Relaxed structures: amorphous SiO2/HfO2 with an oxide layer of 75% Y and 25% V

Each slab has the added oxide between SiO2 below and HfO2 above. Learned potentials melted, quenched and relaxed it. DFT then relaxed only its middle, for up to 12 steps.

A slab (Hf24O110Si24V2Y6), relaxed in r2SCAN:
166
Lattice="10.5 0 0 0 10.5 0 0 0 29" pbc="T T F"
O 4.05 3.231 5.016
O 6.595 4.036 5.089
O 1.349 4.02 5.269
O 7.47 6.649 5.279
O 6.12 1.372 5.426
O 5.039 7.69 5.434
O 3.249 5.728 5.499
Si 5.555 2.891 5.601
O 6.96 9.418 5.636
Si 2.902 4.169 5.749
O 9.084 4.483 5.687
Si 7.578 5.099 5.853
Si 6.583 7.89 5.915
O 8.576 0.774 6.107
Si 0.034 3.964 6.253
Si 3.808 7.034 6.263
Si 7.029 0.372 6.362
O 2.605 8.134 6.373
O 0.008 2.388 6.641
O 0.534 10.145 6.605
Si 9.966 0.881 6.917
O 5.448 2.96 7.207
O 2.979 3.756 7.34
Si 1.488 8.949 7.259
O 0.316 5.029 7.445
O 6.995 5.216 7.388
O 6.71 7.757 7.54
O 4.504 6.445 7.637
O 0.514 7.755 7.815
O 6.599 0.377 7.986
Si 6.077 6.374 8.107
Si 4.164 3.02 8.164
O 2.411 9.719 8.344
O 9.461 0.794 8.447
Si 0.559 6.25 8.455
O 3.743 1.508 8.573
Si 7.857 0.71 9.094
Si 2.614 0.561 9.259
O 1.821 5.938 9.427
O 9.731 6.32 9.386
O 4.795 3.626 9.511
O 1.324 1.526 9.563
O 6.317 6.215 9.681
O 7.016 1.889 9.908
O 8.251 10.021 10.129
Si 5.85 2.872 10.509
O 2.998 10.463 10.735
Si 0.76 2.314 10.902
O 1.5 3.754 10.908
Si 1.765 5.357 10.973
Si 9.574 6.496 10.976
Si 6.786 5.645 11.136
O 0.512 9.628 11.108
O 9.7 2.357 11.228
Si 9.384 9.567 11.238
O 6.534 4.072 11.286
O 8.366 5.588 11.435
O 9.026 7.982 11.372
O 4.918 2.244 11.694
O 0.469 6.096 11.672
O 3.051 5.694 11.828
Si 1.818 10.336 11.853
O 1.256 1.338 12.199
O 6.047 6.553 12.223
O 8.859 10.197 12.605
Y 7.091 8.512 13.021
Si 4.638 2.854 13.174
O 4.741 8.475 13.209
O 2.352 9.675 13.216
Y 9.45 1.665 13.349
Y 4.214 6.304 13.419
O 3.055 2.828 13.498
O 5.17 4.268 13.807
O 8.115 7.094 14.138
O 5.445 1.847 14.152
Si 3.586 9.09 14.153
O 6.769 10.087 14.367
O 0.453 2.834 14.657
O 8.335 2.809 14.883
V 2.161 2.974 15.011
Si 5.67 0.466 15.054
O 3.086 7.841 15.065
O 4.201 10.249 15.11
O 9.796 0.319 15.216
O 10.373 5.367 15.473
Y 6.395 3.428 15.602
O 2.567 4.377 15.83
Hf 9.042 6.776 15.754
O 0.202 8.266 15.9
O 2.531 1.681 15.989
Hf 9.695 3.701 16.105
O 7.85 5.059 16.309
O 6.16 1.225 16.389
O 8.292 8.669 16.388
V 9.908 9.723 16.412
Y 2.197 8.227 17.196
O 0.784 10.292 17.453
O 0.754 3.222 17.591
O 6.153 3.489 17.841
O 3.576 6.436 17.829
O 1.02 6.476 17.824
O 8.737 3.243 17.965
O 8.896 6.659 18.029
O 3.323 10.215 17.987
O 8.923 10.245 18.034
Hf 2.245 1.424 18.068
O 3.399 3.118 18.079
Hf 2.216 4.864 18.097
Y 7.338 1.372 18.263
Hf 7.667 8.441 18.285
Hf 7.434 5.044 18.448
O 6.349 6.903 18.376
O 6.247 9.752 18.569
O 0.804 1.423 19.533
Hf 10.103 3.135 19.509
Hf 4.827 3.218 19.518
Hf 4.673 6.561 19.498
Hf 10.338 6.662 19.489
O 0.793 8.472 19.474
Hf 4.595 10.28 19.544
Hf 10.246 10.178 19.582
O 5.84 1.511 19.723
O 0.812 4.81 19.676
O 3.416 4.937 19.935
O 5.965 4.922 19.869
O 3.372 1.439 19.97
O 8.807 1.458 20.029
O 8.768 4.9 19.983
O 3.875 8.388 19.987
O 8.741 8.465 19.997
O 9.921 6.677 21.646
O 4.674 3.177 21.658
O 9.923 3.178 21.653
O 4.671 6.675 21.652
O 4.676 10.181 21.657
O 9.925 10.181 21.651
O 2.14 6.678 21.841
O 7.391 6.677 21.84
O 7.393 10.176 21.848
O 2.143 3.178 21.852
O 7.393 3.175 21.851
O 2.146 10.18 21.851
Hf 3.26 1.43 22.142
Hf 8.509 1.427 22.135
Hf 3.257 4.929 22.136
Hf 8.507 4.927 22.13
Hf 3.257 8.427 22.133
Hf 8.507 8.427 22.128
Hf 0.668 3.178 23.241
Hf 5.921 3.176 23.243
Hf 0.668 6.677 23.233
Hf 5.92 6.675 23.236
Hf 0.671 10.177 23.239
Hf 5.922 10.174 23.242
O 4.623 1.43 23.622
O 9.872 1.43 23.613
O 4.622 4.93 23.613
O 9.87 4.933 23.609
O 4.623 8.426 23.608
O 9.872 8.428 23.603
O 1.814 1.428 23.666
O 7.066 1.424 23.662
O 1.813 4.93 23.66
O 7.065 4.928 23.657
O 1.815 8.425 23.658
O 7.067 8.423 23.658

A slab (Hf24O110Si24V2Y6), relaxed in r2SCAN:
166
Lattice="10.5 0 0 0 10.5 0 0 0 29" pbc="T T F"
O 5.556 5.339 5.089
O 2.915 6.08 5.116
O 3.831 10.454 5.129
O 4.749 7.971 5.21
O 6.627 9.704 5.233
O 1.243 9.675 5.364
O 7.293 3.114 5.641
Si 4.431 6.442 5.595
O 9.223 9.119 5.631
O 0.517 7.113 5.748
Si 5.069 9.499 5.668
O 1.045 4.351 5.75
Si 2.395 0.167 5.927
O 1.891 1.73 5.982
Si 1.555 5.878 6.006
O 9.864 2.401 6.053
Si 6.113 4.17 6.088
Si 0.204 8.68 6.14
Si 7.862 9.688 6.309
Si 0.844 2.901 6.486
Si 8.362 2.306 6.619
O 4.822 3.277 6.56
O 8.015 0.734 6.798
O 4.457 6.346 7.209
O 5.171 9.845 7.268
O 6.718 4.893 7.426
O 2.683 10.059 7.414
O 7.599 8.615 7.524
O 1.917 5.953 7.587
O 0.293 8.938 7.747
Si 4.509 2.993 8.14
O 8.348 3.036 8.09
O 0.941 3.118 8.1
Si 4.021 10.445 8.249
O 3.85 1.557 8.339
Si 3.371 5.82 8.272
Si 7.117 3.914 8.67
O 3.652 4.265 8.689
O 10.377 0.829 8.809
O 5.896 2.911 8.987
Si 7.757 8.541 9.112
Si 0.024 9.74 9.112
O 7.771 6.926 9.233
Si 0.619 2.168 9.416
O 9.155 9.133 9.692
O 3.341 6.485 9.771
O 3.81 10.039 9.791
O 6.615 9.264 9.955
O 7.487 4.551 10.132
O 1.949 1.547 10.186
O 1.22 9.537 10.193
O 10.242 2.963 10.478
Si 7.2 6.159 10.492
Si 2.435 0.045 10.575
O 5.663 6.46 10.74
Si 4.106 6.581 11.231
O 8.085 6.582 11.729
Y 8.633 2.933 11.789
O 3.603 8.008 11.831
Y 6.678 10.294 11.756
O 8.908 0.624 11.856
O 2.864 10.471 12.13
O 6.419 1.992 12.22
O 4.072 5.614 12.538
Si 3.617 9.222 12.905
O 8.836 4.519 13.158
Si 8.375 6.045 13.232
O 5.198 9.515 13.192
O 3.993 2.595 13.322
Si 9.102 0.269 13.41
Si 5.619 2.355 13.581
O 9.609 7.044 13.631
O 7.759 9.931 13.732
O 10.228 9.685 14.005
O 9.265 1.778 14.086
O 7.076 6.41 14.109
O 1.483 3.795 14.234
O 6.208 3.683 14.314
O 2.869 9.073 14.309
Y 5.14 5.727 14.394
V 2.926 3.014 14.625
O 5.834 1.224 14.749
Si 9.741 8.207 14.684
O 2.217 1.64 15.322
Y 6.298 9.502 15.272
Hf 0.138 2.723 15.438
Y 1.489 9.924 15.641
O 0.463 7.886 15.712
O 3.826 3.993 15.751
O 4.993 7.68 15.823
O 8.547 8.313 15.805
Y 7.372 2.422 15.88
O 9.188 3.925 16.009
O 10.31 0.934 16.276
O 7.462 0.316 16.837
O 0.797 3.126 17.409
Hf 9.701 7.631 17.446
O 6.021 2.96 17.515
O 2.741 10.027 17.534
O 5.649 5.766 17.603
O 3.176 5.931 17.592
O 0.409 5.938 17.686
Hf 4.478 7.491 17.682
O 0.245 9.407 17.689
Hf 4.309 4.169 17.844
O 5.122 9.617 17.813
Hf 9.214 0.372 17.904
O 3.461 2.117 17.873
O 8.67 2.407 17.957
Hf 9.548 4.342 17.998
O 8.39 6.136 17.962
V 3.902 0.551 18.414
O 8.362 8.864 18.474
Hf 1.77 6.021 19.121
O 2.86 7.854 19.12
Hf 7.031 2.499 19.221
Hf 1.596 2.553 19.155
Hf 6.852 5.806 19.207
Hf 1.518 9.39 19.22
Hf 6.697 9.633 19.158
O 2.835 4.17 19.311
O 0.312 0.804 19.502
O 8.083 4.219 19.527
O 5.8 7.673 19.484
O 7.934 0.681 19.587
O 5.399 0.863 19.56
O 0.312 7.7 19.63
O 0.312 4.16 19.679
O 5.501 4.222 19.665
O 2.872 0.565 19.766
O 1.407 2.477 21.3
O 6.657 2.478 21.298
O 1.408 5.978 21.302
O 6.658 5.979 21.3
O 1.411 9.472 21.305
O 6.658 9.475 21.301
O 4.13 2.486 21.494
O 9.379 2.476 21.492
O 4.129 5.988 21.496
O 9.38 5.98 21.496
O 4.13 9.483 21.495
O 9.382 9.477 21.495
Hf 5.245 0.733 21.781
Hf 10.496 0.728 21.783
Hf 5.245 4.236 21.782
Hf 10.495 4.229 21.783
Hf -0.001 7.729 21.787
Hf 5.247 7.734 21.784
Hf 2.66 2.484 22.884
Hf 7.907 2.477 22.883
Hf 2.659 5.984 22.888
Hf 7.91 5.978 22.885
Hf 2.662 9.482 22.889
Hf 7.911 9.477 22.885
O 1.364 0.734 23.257
O 3.806 0.735 23.306
O 6.612 0.732 23.256
O 9.055 0.727 23.307
O 1.364 4.234 23.258
O 3.806 4.235 23.308
O 6.614 4.232 23.256
O 9.055 4.226 23.306
O 1.368 7.728 23.263
O 3.811 7.736 23.315
O 6.618 7.729 23.258
O 9.06 7.729 23.313

A slab (Hf24O110Si24V2Y6), relaxed in r2SCAN:
166
Lattice="10.5 0 0 0 10.5 0 0 0 29" pbc="T T F"
O 7.792 6.409 5.142
O 9.318 0.576 5.256
O 4.4 3.028 5.332
O 6.5 4.325 5.295
O 5.131 6.697 5.25
O 0.735 9.336 5.28
O 9.634 3.344 5.426
O 1.735 3.892 5.517
O 2.828 7.731 5.539
O 7.236 1.981 5.581
O 10.344 5.91 5.633
Si 6.416 5.857 5.717
Si 8.843 1.992 5.916
Si 5.953 2.95 5.897
O 9.013 8.357 5.896
Si 0.259 4.372 6.037
Si 9.833 9.723 5.992
Si 9.035 6.769 6.098
Si 2.049 9.017 6.137
Si 3.193 3.701 6.245
O 2.794 10.474 6.245
Si 3.943 6.858 6.353
O 3.531 5.275 6.726
O 6.294 5.914 7.346
O 3.059 2.506 7.368
O 9.304 1.963 7.485
O 5.747 2.725 7.486
Si 2.815 0.906 7.597
O 4.352 7.884 7.589
O 1.593 8.544 7.62
O 9.842 10.011 7.592
O 0.318 4.396 7.664
O 8.743 6.346 7.67
Si 10.226 0.905 8.319
O 1.346 0.961 8.288
Si 7.461 5.685 8.448
O 3.918 0.04 8.482
O 7.516 4.09 8.765
Si 4.244 8.95 8.835
O 2.603 5.033 8.947
Si 6.143 3.218 8.97
Si 0.99 5.091 8.975
O 0.741 6.675 9.213
Si 1.46 8.14 9.182
O 5.084 4.341 9.448
O 5.696 8.977 9.595
O 9.526 1.072 9.74
O 3.001 8.349 9.734
O 7.156 6.375 9.885
O 6.056 2.003 10.04
Si 3.648 4.596 10.071
O 0.487 9.081 10.063
O 0.565 4.206 10.276
O 8.404 8.932 10.428
O 3.065 3.243 10.738
Si 6.83 9.097 10.756
Si 9.957 1.454 11.235
O 1.061 1.721 11.155
O 3.705 5.721 11.231
Si 9.849 9.038 11.228
Si 1.525 3.266 11.255
Si 5.698 1.41 11.536
Si 7.195 6.347 11.528
O 6.539 10.459 11.608
O 6.564 7.886 11.861
O 9.759 0.035 12.004
O 9.171 2.607 11.962
O 4.273 0.96 12.105
O 8.593 5.92 12.101
O 6.083 5.401 12.284
O 10.249 8.226 12.52
O 6.238 2.521 12.606
Si 4.473 5.591 12.648
O 1.36 3.785 12.743
Y 9.685 4.326 13.035
O 4.27 4.205 13.487
O 4.224 6.906 13.542
Y 5.284 9.172 13.647
Y 3.259 1.936 13.898
V 6.181 3.646 14.035
Y 10.264 9.829 14.121
O 1.215 1.136 14.288
O 7.833 3.629 14.279
O 7.344 9.79 14.392
O 4.058 0.003 14.817
O 10.453 3.596 15.082
O 9.367 7.787 15.14
O 5.628 2.464 15.161
O 1.431 8.902 15.219
O 2.216 6.037 15.272
O 5.902 5 15.369
O 5.721 7.809 15.352
O 9.649 1.035 15.627
Y 7.499 1.157 15.617
Hf 4.141 6.308 15.635
V 0.544 2.192 15.682
Hf 0.712 7.195 15.744
O 2.386 2.55 15.902
Hf 7.558 8.304 15.853
Y 2.843 9.921 16.573
O 3.95 4.797 17.029
O 7.518 9.946 17.001
Hf 5.761 3.842 17.125
O 3.738 7.693 17.118
O 7.316 2.47 17.378
O 0.554 2.655 17.546
O 0.615 7.441 17.604
O 4.377 2.36 17.738
O 7.75 7.535 17.719
Hf 2.527 3.449 17.784
O 1.341 0.171 17.879
O 6.505 5.085 18.426
O 3.988 9.93 18.592
O 1.875 5.021 18.783
Hf 7.783 9.302 18.935
Hf 4.128 8.025 19.02
O 9.12 0.326 19.056
Hf 0.486 1.343 19.142
O 9.494 5.43 19.15
O 6.395 0.275 19.328
Hf 7.741 1.912 19.275
Hf 7.801 6.277 19.312
Hf 0.689 6.456 19.289
Hf 4.537 1.236 19.37
O 2.47 2.272 19.564
O 6.088 8 19.714
O 5.921 2.718 19.831
O 9.468 2.726 19.814
O 2.356 7.848 19.803
O 9.186 8.029 19.809
O 0.681 1.452 21.416
O 4.178 1.453 21.416
O 7.679 1.453 21.417
O 0.681 6.703 21.408
O 4.182 6.704 21.408
O 7.683 6.704 21.409
O 0.681 3.978 21.606
O 4.178 3.978 21.603
O 7.68 3.98 21.605
O 0.681 9.23 21.605
O 4.186 9.232 21.605
O 7.684 9.233 21.602
Hf 2.429 2.861 21.898
Hf 5.928 2.864 21.895
Hf 9.429 2.864 21.897
Hf 2.433 8.116 21.888
Hf 5.934 8.116 21.889
Hf 9.431 8.115 21.891
Hf 0.681 0.198 22.999
Hf 4.184 0.199 22.998
Hf 7.683 0.199 22.999
Hf 0.682 5.451 22.993
Hf 4.18 5.452 22.991
Hf 7.681 5.452 22.993
O 2.429 1.492 23.374
O 5.926 1.496 23.371
O 9.433 1.494 23.371
O 2.431 4.302 23.423
O 5.929 4.306 23.417
O 9.43 4.304 23.42
O 2.43 6.744 23.361
O 5.931 6.747 23.363
O 9.434 6.745 23.365
O 2.434 9.55 23.418
O 5.936 9.552 23.42
O 9.429 9.55 23.423

A slab (Hf24O110Si24V2Y6), relaxed in r2SCAN:
166
Lattice="10.5 0 0 0 10.5 0 0 0 30" pbc="T T F"
O 3.676 7.601 5.486
O 3.082 10.198 5.619
O 5.307 5.463 5.701
O 2.122 2.226 5.782
O 2.661 4.949 5.776
O 0.123 4.007 5.977
O 5.762 9.239 5.992
Si 3.829 6.07 6.083
O 0.396 0.261 6.21
O 7.866 4.524 6.235
O 7.292 7.121 6.226
Si 4.127 9.036 6.165
O 8.884 2.026 6.335
Si 1.704 3.715 6.339
O 8.358 9.813 6.289
Si 1.979 0.696 6.358
Si 6.698 5.622 6.582
Si 9.169 3.607 6.66
Si 7.172 8.71 6.658
Si 9.377 0.523 6.788
O 3.804 6.419 7.666
O 4.008 9.13 7.781
O 1.901 3.538 7.942
O 2.336 0.606 7.953
O 6.119 5.39 8.133
O 9.402 3.874 8.245
O 7.287 8.563 8.292
O 9.405 0.626 8.415
O 8.967 6.445 8.529
Si 3.455 10.267 8.777
Si 4.685 5.792 8.857
Si 9.754 5.168 9.15
O 0.86 5.498 9.202
Si 8.414 7.812 9.203
O 4.608 0.813 9.3
Si 2.028 4.351 9.337
O 9.778 8.695 9.299
O 3.592 4.733 9.504
Si 9.804 10.285 9.756
O 5.098 6.66 10.115
O 2.928 9.494 10.086
O 0.557 0.417 10.491
O 7.532 7.617 10.553
Si 4.709 1.647 10.713
O 1.398 3.706 10.738
O 9.384 4.741 10.678
O 5.737 2.946 10.866
O 8.666 10.127 10.965
O 3.225 2.026 11.067
Si 6.015 7.465 11.144
Si 3.369 8.935 11.537
Si 0.183 4.412 11.592
O 4.995 8.682 11.551
O 2.466 7.598 11.783
O 5.415 0.994 12.136
Y 1.631 1.311 12.117
O 0.602 5.786 12.298
O 0.011 8.509 12.336
O 7.823 2.38 12.391
Si 6.192 2.451 12.393
Si 9.246 9.552 12.371
O 6.365 6.727 12.547
O 10.367 3.104 12.578
Si 1.112 7.312 12.649
O 2.984 10.026 12.684
O 9.758 0.53 13.043
Si 9.19 2.097 13.14
O 8.079 8.752 13.155
O 5.634 3.175 13.716
Si 7.247 7.467 13.693
O 1.479 7.252 14.189
O 8.262 6.35 14.309
O 2.354 1.796 14.445
O 7.235 0.369 14.499
Y 3.803 0.235 14.639
O 9.159 2.333 14.746
O 6.161 7.912 14.81
V 8.406 0.871 15.469
Y 5.102 4.2 15.523
O 3.076 5.169 15.673
O 2.557 9.325 15.665
O 9.473 10.133 15.818
Hf 2.406 7.188 15.911
V 8.388 5.763 15.988
Y 1.994 3.172 16.136
O 9.855 5.139 16.212
O 7.182 4.562 16.282
O 5.298 10.256 16.519
O 4.084 2.714 16.732
Hf 5.992 8.231 16.739
O 7.468 1.398 16.909
O 7.843 7.184 16.942
O 4.17 7.535 16.994
O 0.902 7.598 17.045
Y 0.857 9.89 16.955
O 0.94 1.624 17.368
Si 6.341 0.395 17.604
O 7.087 9.525 18.03
Y 7.696 2.899 18.674
O 2.3 3.612 18.739
O 5.801 4.117 18.739
O 9.843 9.119 18.716
O 5.872 1.379 18.768
O 9.644 3.878 18.823
O 5.958 7.347 18.752
O 2.327 9.009 18.773
Hf 4.205 2.687 18.853
O 2.447 6.344 18.853
O 9.515 6.541 18.958
Hf 7.954 7.812 19.127
Hf 0.5 2.385 19.209
Hf 0.755 7.523 19.168
Hf 3.999 7.609 19.204
O 3.309 1.086 19.447
O 9.11 1.357 19.386
Hf 2.429 4.934 20.394
Hf 9.459 5.095 20.439
Hf 2.505 10.151 20.45
Hf 9.597 10.218 20.417
O 0.832 0.861 20.474
Hf 5.984 5.099 20.486
O 7.639 6.237 20.475
O 4.235 6.126 20.564
O 0.758 6.114 20.696
O 4.186 3.584 20.771
O 7.688 3.708 20.788
O 4.056 8.841 20.782
O 8.016 8.944 20.758
O 0.742 3.617 20.884
O 0.745 8.832 20.867
O 2.491 4.794 22.527
O 5.993 4.796 22.529
O 9.482 4.795 22.531
O 2.489 10.042 22.523
O 5.989 10.045 22.517
O 9.48 10.044 22.52
O 2.494 2.265 22.716
O 5.99 2.268 22.721
O 9.489 2.268 22.719
O 2.492 7.515 22.719
O 5.995 7.514 22.722
O 9.491 7.514 22.719
Hf 0.742 3.381 23.008
Hf 4.242 3.381 23.01
Hf 7.74 3.384 23.013
Hf 0.741 8.629 23.004
Hf 4.244 8.629 23.003
Hf 7.742 8.63 23.003
Hf 2.491 0.792 24.106
Hf 5.99 0.79 24.106
Hf 9.488 0.794 24.105
Hf 2.493 6.044 24.111
Hf 5.993 6.043 24.116
Hf 9.491 6.045 24.115
O 0.742 1.938 24.528
O 4.239 1.937 24.535
O 7.739 1.939 24.535
O 0.743 4.747 24.483
O 4.242 4.747 24.485
O 7.739 4.748 24.493
O 0.742 7.19 24.534
O 4.242 7.189 24.533
O 7.744 7.192 24.538
O 0.734 9.997 24.476
O 4.243 9.995 24.476
O 7.736 9.997 24.477

A slab (Hf24O110Si24V2Y6), relaxed in r2SCAN:
166
Lattice="10.5 0 0 0 10.5 0 0 0 29" pbc="T T F"
O 2.317 4.683 5.005
O 4.77 3.497 5.198
O 10.159 4.002 5.167
O 4.715 6.122 5.276
O 7.372 3.883 5.557
Si 3.841 4.795 5.597
O 1.594 2.268 5.779
Si 1.159 3.825 5.794
O 6.919 7.622 5.809
O 6.469 1.469 6.031
Si 6.066 3.047 6.082
Si 8.874 3.632 6.119
O 2.811 0.039 6.151
O 8.157 9.908 6.152
Si 5.41 7.195 6.286
O 8.982 2.022 6.412
O 4.389 8.449 6.354
O 9.612 7.793 6.566
Si 7.846 0.887 6.708
Si 8.081 8.376 6.693
Si 2.26 1.358 6.928
Si 3.17 9.232 7.044
O 3.602 4.779 7.197
O 1.856 8.238 7.211
O 1.033 4.197 7.38
O 8.996 4.578 7.442
O 3.384 2.216 7.74
O 5.712 3.369 7.653
Si 0.318 7.854 7.687
O 5.585 6.609 7.801
O 1.217 0.791 8.03
Si 4.162 3.597 8.139
O 7.768 0.681 8.294
Si 10.361 4.846 8.294
O 7.567 8.204 8.252
O 3.718 9.927 8.421
O 0.245 6.421 8.46
O 10.392 9.069 8.663
Si 6.443 7.297 8.974
Si 0.523 10.48 9.181
O 4.024 3.982 9.702
O 10.203 4.141 9.741
O 9.871 0.889 9.763
Si 8.254 0.969 9.814
O 7.122 6.13 9.833
O 5.422 8.217 9.876
Si 4.168 9.342 9.866
O 8.051 2.538 10.25
O 1.667 10.303 10.305
O 3.046 8.367 10.601
O 4.622 0.002 10.85
Si 9.213 3.503 10.878
O 7.78 10.414 10.924
Si 4.295 4.368 11.276
Si 7.066 5.565 11.372
O 5.912 4.412 11.496
Si 1.745 9.214 11.54
O 8.462 4.751 11.627
O 0.726 7.875 11.681
O 3.705 5.765 11.825
O 10.116 2.616 11.908
O 3.606 3.232 12.225
O 0.268 10.232 12.246
O 6.737 6.874 12.255
Y 4.582 7.638 12.269
Y 3.585 0.999 12.42
Y 8.7 9.378 12.514
Si 0.032 1.288 12.819
O 2.772 9.488 12.752
O 0.576 5.295 12.893
V 0.66 6.923 13.159
O 1.504 1.745 13.349
O 9.151 0.914 13.638
Y 2.07 3.878 13.782
O 2.021 7.163 14.039
O 9.726 7.642 14.036
O 7.078 9.621 13.961
O 4.962 0.917 14.053
O 5.062 7.771 14.459
Y 7.102 1.403 14.553
Si 6.371 8.578 14.993
O 8.182 3.332 15.176
O 0.352 3.536 15.222
O 7.565 7.589 15.491
O 2.9 5.073 15.604
Si 9.169 7.396 15.607
O 3.19 2.497 15.777
O 2.967 9.658 15.817
Hf 4.174 0.66 15.901
V 9.463 4.05 15.95
O 9.414 5.819 15.936
Y 3.239 7.573 15.936
O 5.809 9.471 16.24
O 5.964 1.881 16.298
Si 3.139 3.869 16.642
O 9.947 8.354 16.629
O 9.602 3.472 17.627
O 4.41 4.182 17.653
O 2 3.643 17.831
O 4.562 7.316 17.803
O 1.95 7.728 17.821
O 4.576 0.446 17.969
O 9.889 0.528 17.981
O 1.868 0.516 18.057
O 6.964 4.001 18.139
Hf 0.629 9.279 18.086
O 7.111 0.383 18.187
O 7.081 7.393 18.167
Hf 5.95 2.141 18.288
Hf 5.88 9.163 18.341
Hf 0.559 2.137 18.403
Hf 5.834 5.723 18.423
O 9.517 5.687 19.376
O 9.658 8.976 19.443
Hf 3.235 0.444 19.549
Hf 8.505 3.979 19.527
Hf 3.083 7.411 19.478
Hf 8.535 0.405 19.558
O 4.361 2.31 19.603
Hf 3.137 4.038 19.601
Hf 8.487 7.328 19.63
O 4.356 9.135 19.681
O 4.426 5.673 19.794
O 9.681 2.255 19.854
O 1.849 2.232 20.026
O 7.173 2.156 19.995
O 1.946 5.691 20.017
O 1.823 9.205 19.957
O 7.146 9.189 20.041
O 7.071 5.667 20.074
O 3.024 0.436 21.671
O 8.276 0.43 21.679
O 3.022 3.938 21.675
O 8.273 3.935 21.679
O 3.018 7.445 21.673
O 8.27 7.434 21.677
O 0.499 0.437 21.866
O 5.75 0.436 21.872
O 0.497 3.938 21.867
O 5.75 3.937 21.872
O 0.494 7.439 21.867
O 5.745 7.437 21.869
Hf 1.615 2.188 22.156
Hf 6.865 2.186 22.165
Hf 1.611 5.69 22.158
Hf 6.862 5.688 22.163
Hf 1.614 9.188 22.155
Hf 6.863 9.186 22.163
Hf 4.277 0.435 23.257
Hf 9.532 0.433 23.259
Hf 4.278 3.936 23.259
Hf 9.53 3.935 23.26
Hf 4.275 7.438 23.258
Hf 9.527 7.436 23.259
O 2.986 2.189 23.628
O 8.239 2.188 23.634
O 2.982 5.692 23.629
O 8.236 5.688 23.633
O 2.985 9.193 23.629
O 8.236 9.185 23.635
O 0.179 2.185 23.68
O 5.426 2.186 23.685
O 0.176 5.687 23.682
O 5.423 5.687 23.685
O 0.178 9.187 23.682
O 5.425 9.184 23.685
